Relaxed point defects in Hf4TeSe7 (P3m1)

Each is one defect in a periodic cell, named by the atoms that it adds and removes. Nearby atoms may have rearranged, and its site needn't be the most stable one. Unless it was free, the lattice is the bulk crystal's, which may come from another functional.

Hf in place of one Te atom (Hf17Se28Te3, charge +6), loosely relaxed in r2SCAN+rVV10:
48
Lattice="-7.5573 0 6.3363 3.7787 -6.5449 6.3363 0 13.0897 6.3363" pbc="T T T"
Se 0.201 4.417 4.649
Se -0.025 -2.131 4.785
Se -1.92 1.097 4.751
Hf -3.855 -0.257 5.962
Hf -1.626 3.384 5.971
Hf 1.821 -3.274 6.3
Hf 0.069 6.611 6.291
Hf -0.213 -0.07 6.415
Hf -3.609 6.411 6.413
Hf 1.908 3.353 6.491
Se -5.581 -0.98 7.784
Se -2.085 -1.02 7.848
Se -7.413 2.242 7.781
Se -0.08 2.227 7.793
Se -5.657 5.349 7.776
Se 1.8 -1.048 7.867
Se -1.848 5.254 7.854
Se 1.932 5.477 7.899
Se -3.766 8.644 7.859
Se -1.861 12.011 7.857
Te 0.006 -4.346 8.147
Te -0.006 8.721 8.177
Hf -3.775 2.158 9.932
Se -3.797 10.757 10.941
Se -1.883 -5.428 11.04
Se -3.927 -2.065 10.975
Se 0.021 -2.213 11.104
Se 1.889 1.044 11.135
Se -5.671 1.1 11.063
Se -1.898 1.075 11.053
Se -0.017 4.333 11.098
Se -3.75 4.354 11.054
Se -5.615 7.628 11.133
Se -1.915 7.614 11.125
Se 1.882 7.667 11.092
Hf -2.143 -3.157 12.311
Hf 1.894 3.292 12.624
Hf 0.048 6.512 12.627
Hf 3.742 6.559 12.615
Hf -1.901 9.763 12.615
Hf -5.711 9.831 12.651
Hf -3.848 -0.067 12.811
Hf -1.747 3.322 12.786
Hf -3.741 6.719 12.814
Se -1.88 5.456 14.214
Se -3.761 8.8 14.267
Te -3.753 2.155 14.534
Se -3.771 4.351 17.44

Hf in place of one Te atom (Hf17Se28Te3, charge -2), loosely relaxed in r2SCAN+rVV10:
48
Lattice="-7.5573 0 6.3363 3.7787 -6.5449 6.3363 0 13.0897 6.3363" pbc="T T T"
Hf 0.007 -0.007 0.052
Se 0.052 2.206 1.569
Se -0.026 4.363 4.733
Se -0.013 -2.203 4.848
Se -1.922 1.086 4.861
Hf 1.896 -3.197 6.346
Hf -1.784 3.315 6.304
Hf 0.024 6.482 6.341
Hf -1.914 -3.281 6.396
Hf -3.733 -0.041 6.374
Hf 0.092 0.056 6.374
Se 1.899 5.413 7.843
Se -3.83 8.761 7.831
Se 1.941 -1.059 7.862
Se -1.872 -1.043 7.933
Se -0.004 2.207 7.887
Se -1.941 5.423 7.867
Se -5.682 5.452 7.874
Se -1.911 11.999 7.875
Se -5.642 -1.039 7.951
Te -0.026 8.726 8.149
Te 0.02 -4.386 8.159
Hf -3.793 2.165 9.906
Se -5.812 1.031 10.947
Se -1.769 1.012 10.914
Se -3.813 4.502 10.918
Se 0.018 4.371 11.028
Se -3.759 -2.208 11.067
Se -1.847 -5.443 11.236
Se 0.014 -2.237 11.196
Se 1.915 1.087 11.162
Se 1.915 7.643 11.192
Se -5.685 7.665 11.172
Se -1.881 7.679 11.15
Se -3.774 10.943 11.173
Hf -3.788 0.127 12.484
Hf -5.574 3.216 12.52
Hf -1.999 3.22 12.457
Hf -1.963 -3.178 12.635
Hf 1.795 3.26 12.629
Hf -0.037 6.471 12.624
Hf -0.134 0.068 12.66
Hf -3.75 6.425 12.677
Hf -5.63 9.792 12.708
Se -1.873 5.392 14.174
Se -3.779 8.672 14.242
Te -3.773 2.184 14.431
Se -3.749 4.373 17.527

Hf in place of one Te atom (Hf17Se28Te3, charge +5, atomic moments summing to 0.5 μB), relaxed in r2SCAN+rVV10:
48
Lattice="-7.5573 0 6.3363 3.7787 -6.5449 6.3363 0 13.0897 6.3363" pbc="T T T"
Se 0.092 2.232 1.493
Se 0.105 4.38 4.693
Se -0.014 -2.151 4.77
Se -1.924 1.095 4.778
Hf -3.843 -0.188 6.094
Hf -1.704 3.342 6.096
Hf 1.843 -3.281 6.296
Hf 0.056 6.587 6.278
Hf -0.18 -0.078 6.389
Hf 1.883 3.337 6.446
Hf -3.621 6.427 6.398
Se -5.607 -1.02 7.843
Se 1.829 -1.048 7.841
Se -0.046 2.193 7.812
Se -5.652 5.398 7.803
Se -3.781 8.664 7.838
Se -2.017 -1.049 7.867
Se -1.86 5.321 7.881
Se 1.933 5.468 7.866
Se -1.883 12.003 7.862
Te 0.001 -4.356 8.135
Te -0.011 8.726 8.153
Hf -3.78 2.171 9.782
Se -3.839 -2.122 11.02
Se -5.655 1.099 11.027
Se -1.909 1.089 11.008
Se -3.773 4.345 11.018
Se -3.803 10.842 10.995
Se -1.88 -5.435 11.089
Se 0.021 -2.211 11.12
Se 1.89 1.052 11.123
Se -0.01 4.343 11.07
Se -5.637 7.64 11.119
Se -1.91 7.629 11.11
Se 1.903 7.657 11.096
Hf -2.066 -3.196 12.437
Hf 1.889 3.299 12.612
Hf 0.046 6.513 12.608
Hf -5.702 9.844 12.636
Hf -1.9 9.782 12.61
Hf -1.762 3.319 12.737
Hf 3.755 6.56 12.662
Hf -3.825 -0.068 12.76
Hf -3.75 6.71 12.765
Se -1.892 5.457 14.176
Se -3.763 8.782 14.244
Te -3.753 2.165 14.49
Se -3.773 4.367 17.441

Hf in place of one Te atom (Hf17Se28Te3, charge -1, atomic moments summing to 0.7 μB), loosely relaxed in r2SCAN+rVV10:
48
Lattice="-7.5573 0 6.3363 3.7787 -6.5449 6.3363 0 13.0897 6.3363" pbc="T T T"
Hf -0.004 0 0.05
Se 0.053 2.201 1.58
Se -0.023 4.359 4.728
Se -0.011 -2.204 4.85
Se -1.925 1.078 4.853
Hf 1.902 -3.209 6.34
Hf -1.786 3.305 6.294
Hf 0.025 6.494 6.334
Hf -1.914 -3.281 6.389
Hf -3.751 -0.055 6.359
Hf 0.046 0.038 6.381
Se 1.889 5.408 7.838
Se -3.827 8.745 7.82
Se -5.645 -1.037 7.949
Se -1.882 -1.04 7.932
Se 1.936 -1.05 7.854
Se 0 2.215 7.879
Se -1.945 5.42 7.867
Se -5.673 5.456 7.864
Se -1.912 11.994 7.878
Te 0.022 -4.379 8.16
Te -0.028 8.726 8.152
Hf -3.811 2.188 9.877
Se -1.775 1.022 10.891
Se -3.786 4.509 10.942
Se -5.795 1.01 10.968
Se 0.01 4.366 11.038
Se -3.745 -2.204 11.079
Se -1.851 -5.446 11.225
Se 0.012 -2.238 11.183
Se 1.912 1.081 11.151
Se 1.915 7.646 11.179
Se -5.682 7.671 11.168
Se -1.881 7.68 11.155
Se -3.783 10.941 11.163
Hf -3.769 0.11 12.532
Hf -5.579 3.225 12.516
Hf -1.976 3.217 12.503
Hf -1.954 -3.203 12.644
Hf 1.806 3.275 12.625
Hf -0.027 6.479 12.625
Hf -0.08 0.038 12.653
Hf -3.759 6.475 12.696
Hf -5.64 9.804 12.708
Se -1.883 5.397 14.17
Se -3.78 8.68 14.25
Te -3.787 2.191 14.446
Se -3.749 4.372 17.521
